Relaxed surfaces of ZrNiSn (F-43m)

Miller indices refer to the conventional cell with roughly a = 6.1 Å. A slab's termination, or an adsorbate's site, needn't be the most stable one. Unless it was free, the lattice is the bulk crystal's, which may come from another functional.

A (210) slab (20 Ni, 20 Sn and 20 Zr atoms), relaxed in r2SCAN:
60
Lattice="6.114 0 0 0 13.6713 0 0 0 28.6713" pbc="T T F"
Ni 4.493 1.926 7.698
Sn 2.882 13.567 7.991
Sn 6.02 6.826 8.104
Zr 6.022 0.103 8.354
Zr 2.959 7 8.365
Ni 1.566 4.894 8.996
Ni 4.583 11.68 8.992
Sn 0.039 2.849 9.459
Sn 3.077 9.635 9.488
Zr 3.073 2.669 9.592
Zr 0.04 9.481 9.577
Ni 1.497 0.692 10.251
Ni 4.571 7.536 10.282
Zr 0.057 5.485 10.904
Sn 3.127 5.455 10.938
Sn 0.058 12.263 10.932
Zr 3.108 12.322 10.875
Ni 4.605 3.407 11.596
Ni 1.54 10.24 11.598
Zr 0 1.376 12.265
Sn 3.062 1.363 12.296
Sn 0.011 8.205 12.305
Zr 3.063 8.213 12.297
Ni 1.558 6.158 12.971
Ni 4.611 12.989 12.96
Sn 0.024 4.103 13.642
Sn 3.078 10.942 13.647
Zr 3.078 4.101 13.652
Zr 0.021 10.937 13.66
Ni 1.542 2.047 14.328
Ni 4.599 8.89 14.344
Zr 3.078 0 15.011
Zr 0.021 6.836 15.02
Sn 3.081 6.834 15.029
Sn 0.021 13.666 15.024
Ni 4.615 4.779 15.701
Ni 1.554 11.619 15.711
Zr 0.006 2.724 16.375
Sn 3.068 2.732 16.367
Sn 0.005 9.574 16.376
Zr 3.057 9.561 16.406
Ni 4.597 0.698 17.074
Ni 1.548 7.53 17.075
Sn 0.07 5.482 17.733
Sn 3.115 12.345 17.739
Zr 3.114 5.452 17.768
Zr 0.051 12.287 17.796
Ni 1.514 3.401 18.389
Ni 4.554 10.245 18.42
Zr 3.097 1.456 19.094
Zr 0.016 8.268 19.079
Sn 0.02 1.302 19.184
Sn 3.096 8.089 19.213
Ni 4.623 6.043 19.675
Ni 1.526 12.929 19.68
Zr 6.016 3.937 20.306
Zr 2.965 10.834 20.317
Sn 2.963 4.111 20.567
Sn 5.939 11.042 20.68
Ni 1.436 9.011 20.973
